Relaxed structures from a DFT study of these cases:
- Ag in place of one Si atom in the top plane of the Si-terminated tetragonal MoSi2(112) surface
- Ag in place of one Si atom 0.5 Å below the Si-terminated tetragonal MoSi2(112) surface
- Ag in place of one Si atom 2.5 Å below the Si-terminated tetragonal MoSi2(112) surface
- Ag in place of one Si atom 4.4 Å below the Si-terminated tetragonal MoSi2(112) surface

They can include metastable forms, forms that only their symmetry keeps from distorting, and reference structures, such as a clean host or a free molecule. Many lattices were held, and may come from another functional. Learned potentials proposed many of the starting structures, and made any amorphous part.

A slab (1 Ag, 20 Mo and 47 Si atoms), relaxed in rev-vdW-DF2 with the first 20 atoms held:
68
Lattice="9.0932 0 0 -4.5466 9.0856 0 0 0 24" pbc="T T F"
Si 2.273 3.452 5.5
Si 6.82 3.452 5.5
Si -2.273 7.995 5.5
Si 2.273 7.995 5.5
Si 0 2.289 6.172
Si 4.546 2.289 6.172
Si 0 6.832 6.172
Si 4.546 6.832 6.172
Mo 2.273 1.168 6.82
Mo 6.82 1.168 6.82
Mo -2.273 5.711 6.82
Mo 2.273 5.711 6.82
Si 0 0.047 7.468
Si 4.546 0.047 7.468
Si 0 4.59 7.468
Si 4.546 4.59 7.468
Si 2.273 3.426 8.141
Si 6.82 3.426 8.141
Si -2.273 7.969 8.141
Si 2.273 7.969 8.141
Mo 0.001 2.294 8.792
Mo 4.546 2.294 8.792
Mo -0.001 6.835 8.788
Mo 4.549 6.834 8.788
Si 2.273 1.162 9.403
Si 6.82 1.162 9.406
Si -2.273 5.703 9.402
Si 2.273 5.701 9.403
Si 0 0.006 10.098
Si 4.549 0.007 10.099
Si 0.005 4.548 10.107
Si 4.543 4.548 10.107
Mo 6.82 3.422 10.739
Mo -2.272 7.964 10.74
Mo 2.273 7.959 10.731
Mo 2.274 3.419 10.753
Si 0.005 2.303 11.446
Si 4.54 2.303 11.445
Si 0.001 6.841 11.434
Si 4.545 6.842 11.435
Si 2.274 1.139 12.071
Si 6.821 1.136 12.077
Si -2.273 5.685 12.08
Si 2.276 5.671 12.069
Mo 4.561 0.007 12.698
Mo 9.082 0.007 12.699
Mo -0.005 4.558 12.73
Mo 4.554 4.558 12.729
Si 6.818 3.39 13.279
Si 2.271 7.936 13.285
Si -2.27 7.951 13.302
Si 2.273 3.395 13.388
Si 0.037 2.302 14.25
Si -0.008 6.817 14.19
Si 4.558 6.817 14.187
Si 4.512 2.299 14.251
Mo 2.275 1.063 14.58
Mo 6.822 1.113 14.631
Mo -2.273 5.666 14.63
Mo 2.274 5.704 14.605
Si 0.007 0.029 15.284
Si 4.549 0.028 15.292
Si 0.046 4.568 15.363
Si 4.505 4.566 15.361
Si 6.837 3.363 15.71
Si 2.292 7.894 15.745
Si -2.264 7.891 15.771
Ag 2.282 3.403 16.268

A slab (1 Ag, 20 Mo and 47 Si atoms), relaxed in rev-vdW-DF2 with the first 20 atoms held:
68
Lattice="9.0932 0 0 -4.5466 9.0856 0 0 0 24" pbc="T T F"
Si 2.273 3.452 5.5
Si 6.82 3.452 5.5
Si -2.273 7.995 5.5
Si 2.273 7.995 5.5
Si 0 2.289 6.172
Si 4.546 2.289 6.172
Si 0 6.832 6.172
Si 4.546 6.832 6.172
Mo 2.273 1.168 6.82
Mo 6.82 1.168 6.82
Mo -2.273 5.711 6.82
Mo 2.273 5.711 6.82
Si 0 0.047 7.468
Si 4.546 0.047 7.468
Si 0 4.59 7.468
Si 4.546 4.59 7.468
Si 2.273 3.426 8.141
Si 6.82 3.426 8.141
Si -2.273 7.969 8.141
Si 2.273 7.969 8.141
Mo 0.002 2.294 8.791
Mo 4.545 2.293 8.79
Mo -0.003 6.836 8.789
Mo 4.55 6.836 8.784
Si 2.274 1.163 9.407
Si 6.819 1.161 9.406
Si -2.271 5.702 9.399
Si 2.27 5.7 9.402
Si -0.001 0.015 10.098
Si 4.548 0.006 10.1
Si 0.003 4.548 10.105
Si 4.545 4.541 10.098
Mo 6.816 3.418 10.736
Mo -2.273 7.972 10.749
Mo 2.273 7.963 10.735
Mo 2.276 3.419 10.761
Si 0.006 2.31 11.449
Si 4.538 2.295 11.439
Si 0.004 6.84 11.432
Si 4.543 6.834 11.373
Si 2.274 1.147 12.083
Si 6.819 1.135 12.077
Si -2.265 5.689 12.073
Si 2.264 5.667 12.078
Mo 9.082 -0.001 12.715
Mo -0.014 4.566 12.703
Mo 4.56 4.568 12.701
Mo 0.01 9.08 12.722
Si 6.826 3.395 13.287
Si 2.287 7.928 13.313
Si -2.281 7.964 13.342
Si 2.268 3.412 13.453
Si 4.56 6.782 13.931
Si 0.022 2.345 14.246
Si 4.524 2.292 14.218
Si -0.021 6.791 14.167
Mo 2.274 1.077 14.588
Mo 6.82 1.113 14.622
Mo -2.283 5.67 14.635
Mo 2.276 5.691 14.633
Si -0.005 0.131 15.315
Si 4.527 0.052 15.312
Si 4.454 4.461 15.336
Si 0.064 4.556 15.361
Si 6.752 3.353 15.722
Si -2.234 7.897 15.84
Si 2.099 7.892 15.775
Ag 4.476 6.829 16.474

A slab (1 Ag, 20 Mo and 47 Si atoms), relaxed in rev-vdW-DF2 with the first 20 atoms held:
68
Lattice="9.0932 0 0 -4.5466 9.0856 0 0 0 24" pbc="T T F"
Si 2.273 3.452 5.5
Si 6.82 3.452 5.5
Si -2.273 7.995 5.5
Si 2.273 7.995 5.5
Si 0 2.289 6.172
Si 4.546 2.289 6.172
Si 0 6.832 6.172
Si 4.546 6.832 6.172
Mo 2.273 1.168 6.82
Mo 6.82 1.168 6.82
Mo -2.273 5.711 6.82
Mo 2.273 5.711 6.82
Si 0 0.047 7.468
Si 4.546 0.047 7.468
Si 0 4.59 7.468
Si 4.546 4.59 7.468
Si 2.273 3.426 8.141
Si 6.82 3.426 8.141
Si -2.273 7.969 8.141
Si 2.273 7.969 8.141
Mo 0 2.297 8.787
Mo 4.547 2.293 8.79
Mo 0 6.835 8.787
Mo 4.547 6.835 8.787
Si 2.274 1.16 9.403
Si 6.819 1.16 9.403
Si -2.27 5.703 9.404
Si 2.271 5.703 9.405
Si 0 0.005 10.095
Si 4.547 0.002 10.099
Si 4.547 4.546 10.099
Si 0 4.56 10.131
Mo 2.276 3.419 10.745
Mo 6.816 3.418 10.745
Mo -2.279 7.965 10.736
Mo 2.278 7.965 10.735
Si -0.001 2.298 11.407
Si 4.545 2.303 11.435
Si 0.002 6.843 11.443
Si 4.549 6.837 11.428
Si 2.279 1.144 12.077
Si 6.813 1.144 12.078
Si -2.271 5.683 12.072
Si 2.27 5.683 12.074
Mo -0.002 0.019 12.701
Mo 4.545 0.005 12.711
Mo 0 4.554 12.711
Mo 4.546 4.56 12.717
Si 2.268 3.422 13.321
Si 6.825 3.419 13.324
Si -2.259 7.935 13.293
Si 2.278 7.936 13.29
Si -0.003 2.245 14.068
Si 4.544 2.287 14.218
Si -0.013 6.758 14.208
Si 4.532 6.833 14.193
Mo 2.274 1.115 14.629
Mo 6.81 1.116 14.63
Mo -2.348 5.662 14.613
Mo 2.346 5.665 14.618
Si 4.499 0.009 15.294
Si 9.043 0.052 15.297
Si 4.542 4.515 15.327
Si -2.503 7.88 15.744
Si 2.126 7.878 15.747
Si 2.199 3.37 15.754
Si 6.865 3.374 15.761
Ag -0.008 4.647 15.932

A slab (1 Ag, 20 Mo and 47 Si atoms), relaxed in rev-vdW-DF2 with the first 20 atoms held:
68
Lattice="9.0932 0 0 -4.5466 9.0856 0 0 0 24" pbc="T T F"
Si 2.273 3.452 5.5
Si 6.82 3.452 5.5
Si -2.273 7.995 5.5
Si 2.273 7.995 5.5
Si 0 2.289 6.172
Si 4.546 2.289 6.172
Si 0 6.832 6.172
Si 4.546 6.832 6.172
Mo 2.273 1.168 6.82
Mo 6.82 1.168 6.82
Mo -2.273 5.711 6.82
Mo 2.273 5.711 6.82
Si 0 0.047 7.468
Si 4.546 0.047 7.468
Si 0 4.59 7.468
Si 4.546 4.59 7.468
Si 2.273 3.426 8.141
Si 6.82 3.426 8.141
Si -2.273 7.969 8.141
Si 2.273 7.969 8.141
Mo -0.001 2.296 8.782
Mo 4.548 2.296 8.781
Mo 0.008 6.833 8.783
Mo 4.539 6.833 8.781
Si 2.274 1.155 9.409
Si 6.82 1.161 9.405
Si -2.273 5.7 9.407
Si 2.274 5.702 9.409
Si 0.001 0.008 10.103
Si 4.546 0.009 10.102
Si 0.001 4.554 10.107
Si 4.545 4.554 10.107
Mo 2.272 3.41 10.743
Mo 6.82 3.429 10.743
Mo -2.273 7.956 10.67
Mo 2.273 7.958 10.736
Si 0.003 2.296 11.43
Si 4.545 2.296 11.428
Si -0.026 6.86 11.457
Si 4.578 6.857 11.455
Si 2.278 1.091 12.111
Si 6.817 1.159 12.07
Si -2.277 5.664 12.117
Si 2.271 5.675 12.069
Mo 4.622 0.061 12.694
Mo 9.021 0.053 12.702
Mo 0.003 4.545 12.728
Mo 4.536 4.548 12.723
Si 2.272 3.378 13.302
Si 6.817 3.383 13.321
Si 2.291 7.93 13.29
Ag -2.263 7.869 13.408
Si -0.03 2.284 14.194
Si 4.53 2.283 14.211
Si -0.048 6.754 14.216
Si 4.519 6.771 14.203
Mo 6.809 1.092 14.648
Mo 2.265 5.642 14.634
Mo 2.257 1.182 14.699
Mo -2.291 5.496 14.775
Si 4.413 0.022 15.3
Si 8.999 0.056 15.315
Si -0.027 4.531 15.341
Si 4.469 4.529 15.327
Si 1.892 7.847 15.726
Si 6.627 3.247 15.809
Si 2.123 3.346 15.78
Si -2.748 7.807 15.815

A slab (1 Ag, 20 Mo and 47 Si atoms), relaxed in rev-vdW-DF2 with the first 20 atoms held:
68
Lattice="9.0932 0 0 -4.5466 9.0856 0 0 0 24" pbc="T T F"
Si 2.273 3.452 5.5
Si 6.82 3.452 5.5
Si -2.273 7.995 5.5
Si 2.273 7.995 5.5
Si 0 2.289 6.172
Si 4.546 2.289 6.172
Si 0 6.832 6.172
Si 4.546 6.832 6.172
Mo 2.273 1.168 6.82
Mo 6.82 1.168 6.82
Mo -2.273 5.711 6.82
Mo 2.273 5.711 6.82
Si 0 0.047 7.468
Si 4.546 0.047 7.468
Si 0 4.59 7.468
Si 4.546 4.59 7.468
Si 2.273 3.426 8.141
Si 6.82 3.426 8.141
Si -2.273 7.969 8.141
Si 2.273 7.969 8.141
Mo -0.001 2.296 8.781
Mo 4.547 2.296 8.783
Mo 0.009 6.832 8.782
Mo 4.539 6.833 8.782
Si 2.273 1.155 9.409
Si 6.821 1.162 9.405
Si -2.274 5.7 9.407
Si 2.274 5.702 9.409
Si 0.003 0.008 10.102
Si 4.548 0.008 10.103
Si 0.003 4.554 10.107
Si 4.548 4.555 10.107
Mo 2.275 3.409 10.743
Mo 6.821 3.429 10.742
Mo -2.272 7.956 10.67
Mo 2.274 7.958 10.736
Si 0.001 2.296 11.429
Si 4.543 2.296 11.43
Si -0.033 6.857 11.457
Si 4.573 6.86 11.456
Si 2.27 1.091 12.111
Si 6.825 1.158 12.07
Si -2.27 5.663 12.117
Si 2.277 5.675 12.069
Mo 4.619 0.052 12.701
Mo 9.018 0.06 12.695
Mo 0.011 4.548 12.725
Mo 4.544 4.546 12.723
Si 2.278 3.378 13.301
Si 6.824 3.382 13.321
Si 2.255 7.929 13.289
Ag -2.283 7.867 13.409
Si 0.015 2.283 14.211
Si 4.574 2.285 14.199
Si 0.027 6.767 14.205
Si 4.593 6.752 14.217
Mo 6.833 1.092 14.648
Mo 2.282 5.641 14.633
Mo 2.295 1.181 14.698
Mo -2.257 5.495 14.776
Si 0.135 0.024 15.3
Si 4.645 0.046 15.31
Si 0.066 4.527 15.332
Si 4.561 4.521 15.33
Si 2.66 7.847 15.726
Si 6.971 3.249 15.813
Si 2.361 3.348 15.782
Si -1.8 7.807 15.819

A slab (1 Ag, 20 Mo and 47 Si atoms), relaxed in rev-vdW-DF2 with the first 20 atoms held:
68
Lattice="9.0932 0 0 -4.5466 9.0856 0 0 0 24" pbc="T T F"
Si 2.273 3.452 5.5
Si 6.82 3.452 5.5
Si -2.273 7.995 5.5
Si 2.273 7.995 5.5
Si 0 2.289 6.172
Si 4.546 2.289 6.172
Si 0 6.832 6.172
Si 4.546 6.832 6.172
Mo 2.273 1.168 6.82
Mo 6.82 1.168 6.82
Mo -2.273 5.711 6.82
Mo 2.273 5.711 6.82
Si 0 0.047 7.468
Si 4.546 0.047 7.468
Si 0 4.59 7.468
Si 4.546 4.59 7.468
Si 2.273 3.426 8.141
Si 6.82 3.426 8.141
Si -2.273 7.969 8.141
Si 2.273 7.969 8.141
Mo 0 2.303 8.694
Mo 4.547 2.288 8.77
Mo 0 6.83 8.792
Mo 4.547 6.841 8.78
Si 2.251 1.175 9.423
Si 6.843 1.176 9.423
Si -2.269 5.7 9.408
Si 2.27 5.7 9.408
Si 0.001 0.016 10.124
Si 4.548 0.005 10.106
Si 0.001 4.498 10.137
Si 4.547 4.566 10.096
Mo 2.36 3.457 10.721
Mo 6.733 3.457 10.725
Mo -2.271 7.958 10.745
Mo 2.269 7.957 10.746
Si 4.549 2.287 11.438
Si 0.002 6.837 11.435
Si 4.547 6.828 11.431
Ag 0.005 2.242 11.493
Si 2.259 1.123 12.096
Si 6.836 1.124 12.099
Si -2.28 5.68 12.084
Si 2.275 5.68 12.084
Mo 4.545 0.003 12.743
Mo 4.542 4.542 12.745
Mo -0.004 4.65 12.793
Mo 4.541 8.97 12.823
Si 2.266 3.394 13.27
Si 6.85 3.392 13.277
Si -2.26 7.923 13.309
Si 2.275 7.922 13.311
Si -0.031 2.252 14.2
Si 4.518 2.273 14.18
Si -0.027 6.819 14.2
Si 4.521 6.793 14.183
Mo 2.281 1.088 14.658
Mo 6.8 1.09 14.668
Mo -2.278 5.639 14.666
Mo 2.263 5.633 14.667
Si 4.482 0.034 15.355
Si 9.023 0.025 15.403
Si -0.073 4.586 15.381
Si 4.472 4.577 15.352
Si 1.968 3.295 15.715
Si 6.539 3.309 15.726
Si -2.534 7.849 15.754
Si 2 7.837 15.756
